Relaxed surfaces of ScIn2Tl3Se6 (P-3m1)

Miller indices refer to the conventional cell with roughly a = 4.0 Å, c = 23.0 Å. A slab's termination, or an adsorbate's site, needn't be the most stable one. Unless it was free, the lattice is the bulk crystal's, which may come from another functional.

A (0001) slab (4 In, 2 Sc, 12 Se and 6 Tl atoms), relaxed in r2SCAN+rVV10 with the first 14 atoms held:
24
Lattice="3.988 0 0 0 6.9074 0 0 0 37.8522" pbc="T T F"
Se 0 2.302 12.829
Se 1.994 5.756 12.829
Tl 0 0 15.137
Tl 1.994 3.454 15.137
Se 1.994 1.151 17.446
Se 0 4.605 17.446
In 0 2.302 18.98
In 1.994 5.756 18.98
Se 0 0 20.515
Se 1.994 3.454 20.515
Tl 1.994 1.151 22.825
Tl 0 4.605 22.825
Se 0 2.302 25.134
Se 1.994 5.756 25.134
Tl 1.994 5.723 7.804
Se 0 0.001 9.739
Se 1.994 3.436 9.761
In 0 4.587 11.248
In 1.994 1.16 11.339
Sc 1.994 3.468 26.636
Sc 0 6.891 26.598
Se 1.994 1.148 28.108
Se 0 4.617 28.089
Tl 0 2.365 30.029

A (0001) slab (4 In, 2 Sc, 12 Se and 6 Tl atoms), relaxed in r2SCAN+rVV10:
24
Lattice="3.988 0 0 0 6.9074 0 0 0 37.8522" pbc="T T F"
Tl 0 6.879 7.804
Se 1.994 1.149 9.74
Se 0 4.579 9.758
In 1.994 5.729 11.242
In 0 2.313 11.342
Se 1.994 3.448 12.846
Se 0 6.905 12.814
Tl 1.994 1.133 15.091
Tl 0 4.616 15.178
Se 0 2.304 17.442
Se 1.994 5.756 17.451
Sc 0 0.006 18.93
Sc 1.994 3.448 18.922
Se 1.994 1.15 20.41
Se 0 4.605 20.402
Tl 1.994 5.745 22.674
Tl 0 2.321 22.762
Se 0 0.006 25.006
Se 1.994 3.456 25.038
In 1.994 1.14 26.51
In 0 4.632 26.61
Se 0 2.305 28.113
Se 1.994 5.782 28.094
Tl 1.994 3.482 30.048

A (0001) slab (2 In, 1 Sc, 6 Se and 3 Tl atoms), relaxed in r2SCAN+rVV10 with the first 6 atoms held:
12
Lattice="3.988 0 0 -1.994 3.4537 0 0 0 35.5439" pbc="T T F"
Se 0 0 12.828
Tl 1.994 1.151 15.137
Se 0 2.302 17.447
Sc 0 0 18.926
Se 1.994 1.151 20.405
Tl 0 2.302 22.715
Tl 0 0 7.671
Se 1.994 1.151 9.646
In 0 2.302 11.343
Se 0 0 24.655
In 1.994 1.151 26.417
Se 0 2.302 27.758

A (10-14) slab (8 In, 4 Sc, 24 Se and 12 Tl atoms), relaxed in r2SCAN+rVV10:
48
Lattice="3.988 0 0 0 26.789 0 0 0 24.2243" pbc="T T F"
Se 0 18.027 7.246
Se 0 9.051 7.304
Se 0 0.08 7.541
Tl 1.994 11.789 7.527
Tl 1.994 2.805 7.648
Tl 1.994 20.755 7.642
Se 0 14.37 7.737
Se 0 5.414 7.864
In 1.994 16.326 7.853
In 1.994 7.367 7.967
Se 0 23.278 7.956
Sc 1.994 25.167 8.059
Tl 0 9.839 10.413
Tl 0 18.745 10.383
In 0 14.302 10.509
Se 1.994 16.254 10.525
Tl 0 0.885 10.558
In 0 5.372 10.624
Se 1.994 25.131 10.642
Se 1.994 7.318 10.652
Se 1.994 12.448 10.699
Sc 0 23.226 10.675
Se 1.994 3.506 10.833
Se 1.994 21.389 10.802
Se 0 14.378 13.391
Se 0 23.284 13.423
Se 0 5.436 13.526
Sc 1.994 21.447 13.549
Se 0 10.566 13.572
In 1.994 12.512 13.6
Se 0 19.541 13.583
Se 0 1.63 13.699
In 1.994 3.582 13.715
Tl 1.994 16.999 13.667
Tl 1.994 8.045 13.812
Tl 1.994 25.928 13.841
Sc 0 19.506 16.166
In 0 10.517 16.257
Se 1.994 21.395 16.269
In 0 1.558 16.371
Se 1.994 12.47 16.36
Se 1.994 3.514 16.487
Tl 0 15.079 16.577
Tl 0 23.918 16.583
Tl 0 6.095 16.698
Se 1.994 17.804 16.683
Se 1.994 8.833 16.921
Se 1.994 26.645 16.979

A (10-13) slab (16 In, 8 Sc, 48 Se and 24 Tl atoms), relaxed in r2SCAN+rVV10:
96
Lattice="7.976 0 0 1.994 25.1825 0 0 0 27.4913" pbc="T T F"
Tl 7.975 10.183 7.238
Se 1.956 7.853 7.391
Se 6.019 7.852 7.39
In 7.976 6.218 8.185
In 3.988 6.255 8.202
Se 2.01 4.291 8.305
Se 5.966 4.291 8.305
Tl 3.987 1.698 8.415
Tl 7.976 1.654 8.411
Se 3.985 24.147 8.676
Se 7.977 24.15 8.677
Se 7.975 15.29 9.415
Sc 1.993 22.516 9.381
Sc 5.982 22.522 9.387
Se 3.986 15.357 9.461
Tl 1.993 18.1 9.501
Tl 5.983 18.099 9.501
Se 3.991 20.625 9.501
Se 7.973 20.631 9.502
In 2 13.693 10.223
In 5.974 13.694 10.223
Se 7.976 11.706 10.302
Se 3.988 11.766 10.343
Tl 2.045 9.111 10.382
Tl 5.931 9.111 10.382
Se 3.988 6.507 10.846
Se 7.976 6.502 10.833
In 1.989 4.56 11.061
In 5.987 4.56 11.062
Se 3.988 2.729 11.48
Se 7.976 2.719 11.471
Tl 1.995 0.124 11.573
Tl 5.98 0.124 11.573
Se 1.994 22.78 11.946
Se 5.981 22.784 11.955
Sc 3.988 20.903 12.209
Sc 7.976 20.903 12.209
Tl 3.988 16.403 12.493
Tl 7.976 16.413 12.458
Se 1.996 19.091 12.563
Se 5.98 19.092 12.563
Se 1.973 13.927 12.885
Se 6.002 13.927 12.885
In 3.988 12.018 13.132
In 7.976 11.99 13.148
Se 2.001 10.215 13.625
Se 5.974 10.215 13.625
Tl 7.976 7.631 13.724
Tl 3.988 7.605 13.768
Se 1.986 5.02 13.866
Se 5.99 5.02 13.866
In 3.988 3.246 14.343
In 7.976 3.218 14.359
Se 2.015 1.308 14.606
Se 5.962 1.308 14.606
Se 3.986 21.327 14.929
Se 7.978 21.326 14.928
Tl 1.994 24.015 14.999
Tl 5.982 24.005 15.034
Sc 1.994 19.515 15.283
Sc 5.982 19.515 15.282
Se 3.988 17.638 15.545
Se 7.977 17.634 15.536
Tl 1.993 15.112 15.919
Tl 5.984 15.112 15.918
Se 3.988 12.517 16.021
Se 7.976 12.506 16.012
In 1.999 10.675 16.43
In 5.977 10.675 16.43
Se 7.976 8.729 16.646
Se 3.988 8.733 16.658
Se 7.976 3.469 17.148
Tl 1.943 6.124 17.109
Tl 6.033 6.124 17.109
Se 3.988 3.53 17.189
In 1.988 1.542 17.268
In 5.99 1.542 17.268
Se 1.991 19.793 17.99
Se 5.985 19.787 17.989
Tl 3.989 22.318 17.99
Tl 7.975 22.319 17.991
Se 1.996 25.061 18.03
Sc 3.989 17.902 18.111
Sc 7.976 17.896 18.104
Se 5.983 25.128 18.076
Se 1.997 16.271 18.815
Se 5.981 16.268 18.815
Tl 7.977 13.538 19.076
Tl 3.988 13.582 19.081
Se 1.978 10.944 19.186
Se 5.998 10.945 19.186
In 3.988 9.018 19.307
In 7.976 8.981 19.289
Se 2.032 7.382 20.1
Se 5.945 7.383 20.101
Tl 3.989 5.053 20.253

A (10-11) slab (12 In, 6 Sc, 36 Se and 18 Tl atoms), relaxed in r2SCAN+rVV10:
72
Lattice="7.976 0 0 1.994 23.2106 0 0 0 25.1566" pbc="T T F"
Tl 3.96 10.989 7.33
Tl 5.961 18.684 7.347
Tl 1.992 3.114 7.364
Se 2.024 8.754 8.09
Se 5.93 8.792 8.097
Se 4.019 16.477 8.056
Se 7.93 16.552 8.094
Se 3.958 1.024 8.282
Se 8.003 1.034 8.282
In 1.991 15.213 9.31
In 5.983 15.168 9.303
In 3.986 7.459 9.355
In 7.968 7.505 9.356
Sc 3.98 22.892 9.439
Sc 7.984 22.897 9.422
Se 3.977 13.308 9.886
Se 7.995 13.386 9.94
Se 1.977 5.612 9.958
Se 5.999 5.673 10.015
Se 6 21.087 10.021
Se 1.977 21.135 10.081
Tl 6.038 10.841 10.588
Tl 1.947 10.855 10.614
Tl 3.938 18.564 10.644
Tl 4.044 3.1 10.666
Tl 7.926 3.126 10.692
Tl 8.021 18.568 10.67
Se 2.005 0.703 11.822
Se 5.971 0.685 11.799
Se 3.973 8.492 11.834
Se 7.986 8.505 11.844
Se 2.016 16.183 11.794
Se 5.958 16.167 11.781
In 1.992 6.736 12.585
In 5.982 6.736 12.601
In 3.99 14.419 12.571
In 7.976 14.419 12.556
Sc 2 22.2 12.576
Sc 5.976 22.165 12.581
Se 2.009 12.663 13.323
Se 5.972 12.65 13.313
Se 3.977 20.452 13.334
Se 3.966 4.972 13.362
Se 8 4.988 13.376
Se 7.987 20.47 13.358
Tl 2.044 2.591 14.513
Tl 5.937 2.587 14.487
Tl 4.035 10.3 14.543
Tl 6.032 18.029 14.465
Tl 1.938 18.054 14.491
Tl 7.92 10.314 14.569
Se 4.005 0.02 15.076
Se 7.958 0.068 15.135
Se 7.959 15.482 15.142
Se 5.963 7.769 15.217
Se 4.005 15.543 15.198
Se 2.005 7.847 15.271
Sc 3.996 21.474 15.718
Sc 7.968 21.468 15.735
In 3.991 5.942 15.846
In 1.996 13.696 15.802
In 5.99 13.65 15.8
In 7.975 5.987 15.853
Se 2.024 20.131 16.875
Se 5.955 20.121 16.875
Se 6.028 4.603 17.062
Se 1.963 4.678 17.101
Se 3.958 12.401 17.067
Se 8.028 12.363 17.06
Tl 7.997 2.471 17.809
Tl 2.022 10.166 17.826
Tl 3.99 18.041 17.793
